Relaxed crystal structures

Sm4PtCd (F-43m), relaxed in r2SCAN:
{"group": "F-43m", "cell": {"a": 13.93}, "sites": [["Sm", "16e", 0.1013, 0.1013, 0.1013], ["Sm", "24f", 0.3137, 0, 0], ["Sm", "24g", 0.5587, 0.25, 0.25], ["Pt", "16e", 0.8932, 0.8932, 0.8932], ["Cd", "16e", 0.3305, 0.3305, 0.3305]]}

SmPdCd (P-62m), relaxed in r2SCAN:
{"group": "P-62m", "cell": {"a": 7.639, "c": 3.973}, "sites": [["Sm", "3g", 0.5936, 0, 0.5], ["Cd", "3f", 0.2529, 0, 0], ["Pd", "1b", 0, 0, 0.5], ["Pd", "2c", "1/3", "2/3", 0]]}

SmNi4Cd (F-43m), relaxed in r2SCAN:
{"group": "F-43m", "cell": {"a": 7.015}, "sites": [["Sm", "4a", 0, 0, 0], ["Cd", "4c", 0.25, 0.25, 0.25], ["Ni", "16e", 0.6237, 0.6237, 0.6237]]}

SmNi4Cd (F-43m), relaxed in PBEsol:
{"group": "F-43m", "cell": {"a": 6.972}, "sites": [["Sm", "4a", 0, 0, 0], ["Cd", "4c", 0.25, 0.25, 0.25], ["Ni", "16e", 0.6239, 0.6239, 0.6239]]}

SmMg3CuCd (Cmmm), relaxed in r2SCAN:
{"group": "Cmmm", "cell": {"a": 13.274, "b": 19.785, "c": 4.003}, "sites": [["Sm", "4g", 0.2004, 0, 0], ["Sm", "4i", 0, 0.1329, 0], ["Cd", "2d", 0, 0, 0.5], ["Cd", "2b", 0.5, 0, 0], ["Cd", "4i", 0, 0.3305, 0], ["Cu", "8q", 0.1675, 0.1092, 0.5], ["Mg", "8p", 0.2592, 0.1695, 0], ["Mg", "8q", 0.3778, 0.0811, 0.5], ["Mg", "8q", 0.1183, 0.2465, 0.5]]}

Sm4Mg13Ni4Cd3 (Cmmm), relaxed in r2SCAN:
{"group": "Cmmm", "cell": {"a": 13.383, "b": 20.168, "c": 3.791}, "sites": [["Sm", "4g", 0.1977, 0, 0], ["Sm", "4i", 0, 0.1292, 0], ["Cd", "2d", 0, 0, 0.5], ["Mg", "2b", 0.5, 0, 0], ["Cd", "4i", 0, 0.3337, 0], ["Ni", "8q", 0.1615, 0.1062, 0.5], ["Mg", "8p", 0.254, 0.1684, 0], ["Mg", "8q", 0.3713, 0.0837, 0.5], ["Mg", "8q", 0.1178, 0.2448, 0.5]]}

Li4SmMg4Cd (P4/m), relaxed in r2SCAN:
{"group": "P4/m", "cell": {"a": 8.196, "c": 3.253}, "sites": [["Sm", "1a", 0, 0, 0], ["Li", "4j", 0.3756, 0.2269, 0], ["Mg", "4k", 0.0988, 0.3412, 0.5], ["Cd", "1d", 0.5, 0.5, 0.5]]}

Sm4Mg13Ni4Cd3 (Amm2), relaxed in r2SCAN:
{"group": "Amm2", "cell": {"a": 3.773, "b": 20.206, "c": 13.467}, "sites": [["Sm", "2a", 0, 0, 0.198], ["Sm", "2a", 0, 0, 0.8065], ["Sm", "4d", 0, 0.1306, 0.0024], ["Cd", "2b", 0.5, 0, 0.0029], ["Cd", "4e", 0.5, 0.2443, 0.1173], ["Ni", "4e", 0.5, 0.1046, 0.1618], ["Ni", "4e", 0.5, 0.1056, 0.8424], ["Mg", "2a", 0, 0, 0.5002], ["Mg", "4d", 0, 0.3324, 0.0032], ["Mg", "4d", 0, 0.1706, 0.2518], ["Mg", "4d", 0, 0.1693, 0.7459], ["Mg", "4e", 0.5, 0.0829, 0.3685], ["Mg", "4e", 0.5, 0.081, 0.6341], ["Mg", "4e", 0.5, 0.243, 0.8816]]}

Sm4Mg13Ni4Cd3 (P2/m), relaxed in r2SCAN:
{"group": "P2/m", "cell": {"a": 11.994, "b": 3.848, "c": 12, "beta": 112.07}, "sites": [["Sm", "2m", 0.1966, 0, 0.199], ["Sm", "2m", 0.8693, 0, 0.1296], ["Cd", "1b", 0, 0.5, 0], ["Cd", "2n", 0.2909, 0.5, 0.4495], ["Ni", "2n", 0.0505, 0.5, 0.2646], ["Ni", "2n", 0.2678, 0.5, 0.0553], ["Mg", "1g", 0.5, 0, 0.5], ["Mg", "2m", 0.6664, 0, 0.3398], ["Mg", "2m", 0.09, 0, 0.4224], ["Mg", "2m", 0.4222, 0, 0.0868], ["Mg", "2n", 0.449, 0.5, 0.2874], ["Mg", "2n", 0.8772, 0.5, 0.364], ["Mg", "2n", 0.3643, 0.5, 0.8754]]}

Sm2Mg5Ni2Cd (C2/m), relaxed in r2SCAN:
{"group": "C2/m", "cell": {"a": 19.28, "b": 3.883, "c": 13.265, "beta": 121.09}, "sites": [["Sm", "4i", 0.1574, 0, 0.1185], ["Sm", "4i", -0.0017, 0, 0.1967], ["Cd", "2b", 0, 0.5, 0], ["Cd", "2c", 0, 0, 0.5], ["Ni", "4i", 0.6284, 0, 0.9339], ["Ni", "4i", 0.6265, 0, 0.2567], ["Mg", "4i", 0.2059, 0, 0.9004], ["Mg", "4i", 0.1999, 0, 0.4009], ["Mg", "4i", 0.7966, 0, 0.3459], ["Mg", "4i", 0.5983, 0, 0.7], ["Mg", "4i", 0.595, 0, 0.4447]]}

Sm4Mg14Ni3Cd3 (Pm), relaxed in r2SCAN:
{"group": "Pm", "cell": {"a": 12.328, "b": 3.843, "c": 12.195, "beta": 112.56}, "sites": [["Sm", "1a", 0.2, 0, 0.19], ["Sm", "1a", 0.7904, 0, 0.8058], ["Sm", "1a", 0.8288, 0, 0.1161], ["Sm", "1a", 0.1153, 0, 0.875], ["Cd", "1b", 0.9815, 0.5, 0.0002], ["Cd", "1b", 0.0383, 0.5, 0.2666], ["Cd", "1b", 0.618, 0.5, 0.1248], ["Ni", "1b", 0.9333, 0.5, 0.7406], ["Ni", "1b", 0.2603, 0.5, 0.0544], ["Ni", "1b", 0.7128, 0.5, 0.9391], ["Mg", "1a", 0.6517, 0, 0.3296], ["Mg", "1a", 0.3204, 0, 0.6673], ["Mg", "1a", 0.077, 0, 0.4436], ["Mg", "1a", 0.9017, 0, 0.5842], ["Mg", "1a", 0.4157, 0, 0.0841], ["Mg", "1a", 0.5582, 0, 0.9118], ["Mg", "1b", 0.2823, 0.5, 0.4532], ["Mg", "1b", 0.7016, 0.5, 0.5511], ["Mg", "1b", 0.4421, 0.5, 0.2851], ["Mg", "1b", 0.5367, 0.5, 0.7109], ["Mg", "1b", 0.8556, 0.5, 0.3665], ["Mg", "1b", 0.1096, 0.5, 0.6463], ["Mg", "1b", 0.3458, 0.5, 0.8749], ["Mg", "1a", 0.49, 0, 0.4965]]}

Sm4Mg13Ni4Cd3 (Immm), relaxed in r2SCAN:
{"group": "Immm", "cell": {"a": 19.045, "b": 14.269, "c": 3.772}, "sites": [["Sm", "8n", 0.0974, 0.1302, 0], ["Cd", "2c", 0.5, 0.5, 0], ["Cd", "4f", 0.8779, 0.5, 0], ["Ni", "4f", 0.6577, 0.5, 0], ["Ni", "4h", 0, 0.2144, 0.5], ["Mg", "4e", 0.2533, 0, 0], ["Mg", "4g", 0, 0.3349, 0], ["Mg", "8n", 0.2554, 0.3355, 0], ["Mg", "8n", 0.376, 0.1703, 0], ["Mg", "2b", 0, 0.5, 0.5]]}

Sm4Mg13Ni4Cd3 (Amm2), no spin, relaxed in r2SCAN:
{"group": "Amm2", "cell": {"a": 3.838, "b": 20.071, "c": 13.378}, "sites": [["Sm", "2a", 0, 0, 0.197], ["Sm", "2a", 0, 0, 0.8052], ["Sm", "4d", 0, 0.1298, 0.0026], ["Cd", "2b", 0.5, 0, 0.0023], ["Cd", "4d", 0, 0.1704, 0.2592], ["Ni", "4e", 0.5, 0.1044, 0.1597], ["Ni", "4e", 0.5, 0.1062, 0.8416], ["Mg", "2a", 0, 0, 0.5005], ["Mg", "4d", 0, 0.3335, 0.0019], ["Mg", "4e", 0.5, 0.242, 0.1251], ["Mg", "4d", 0, 0.1684, 0.7485], ["Mg", "4e", 0.5, 0.083, 0.3669], ["Mg", "4e", 0.5, 0.082, 0.6334], ["Mg", "4e", 0.5, 0.2443, 0.8801]]}

Sm5Mg12Ru4Cd3 (Cmmm), relaxed in r2SCAN:
{"group": "Cmmm", "cell": {"a": 12.801, "b": 19.442, "c": 4.215}, "sites": [["Sm", "4g", 0.2126, 0, 0], ["Sm", "4i", 0, 0.1436, 0], ["Sm", "2d", 0, 0, 0.5], ["Cd", "2b", 0.5, 0, 0], ["Cd", "4i", 0, 0.3298, 0], ["Ru", "8q", 0.1579, 0.1079, 0.5], ["Mg", "8p", 0.2558, 0.1671, 0], ["Mg", "8q", 0.3762, 0.0838, 0.5], ["Mg", "8q", 0.1257, 0.25, 0.5]]}

Sm2Mg5Ni2Cd (C2/m), relaxed in PBEsol:
{"group": "C2/m", "cell": {"a": 19.156, "b": 3.857, "c": 13.136, "beta": 120.81}, "sites": [["Sm", "4i", 0.1563, 0, 0.1171], ["Sm", "4i", 0.9983, 0, 0.1957], ["Cd", "2b", 0, 0.5, 0], ["Cd", "2c", 0, 0, 0.5], ["Ni", "4i", 0.6266, 0, 0.9344], ["Ni", "4i", 0.6243, 0, 0.2522], ["Mg", "4i", 0.206, 0, 0.9005], ["Mg", "4i", 0.1989, 0, 0.3995], ["Mg", "4i", 0.7955, 0, 0.344], ["Mg", "4i", 0.5978, 0, 0.7013], ["Mg", "4i", 0.5947, 0, 0.4437]]}

Sm2Mg5Ni2Cd (Amm2), relaxed in r2SCAN:
{"group": "Amm2", "cell": {"a": 3.905, "b": 3.64, "c": 30.89}, "sites": [["Sm", "2a", 0, 0, 0.055], ["Sm", "2b", 0.5, 0, 0.9502], ["Ni", "2a", 0, 0, 0.4769], ["Ni", "2b", 0.5, 0, 0.5257], ["Cd", "2b", 0.5, 0, 0.6199], ["Mg", "2a", 0, 0, 0.1684], ["Mg", "2b", 0.5, 0, 0.7224], ["Mg", "2a", 0, 0, 0.2748], ["Mg", "2b", 0.5, 0, 0.8296], ["Mg", "2a", 0, 0, 0.3823]]}

Sm2Mg5Ni2Cd (P4/m), relaxed in r2SCAN:
{"group": "P4/m", "cell": {"a": 10.5, "c": 3.859}, "sites": [["Sm", "4j", 0.2362, 0.9196, 0], ["Ni", "4k", 0.2559, 0.1272, 0.5], ["Cd", "1b", 0, 0, 0.5], ["Cd", "1c", 0.5, 0.5, 0], ["Mg", "4j", 0.4097, 0.1975, 0], ["Mg", "4k", 0.3034, 0.3881, 0.5], ["Mg", "2f", 0, 0.5, 0.5]]}
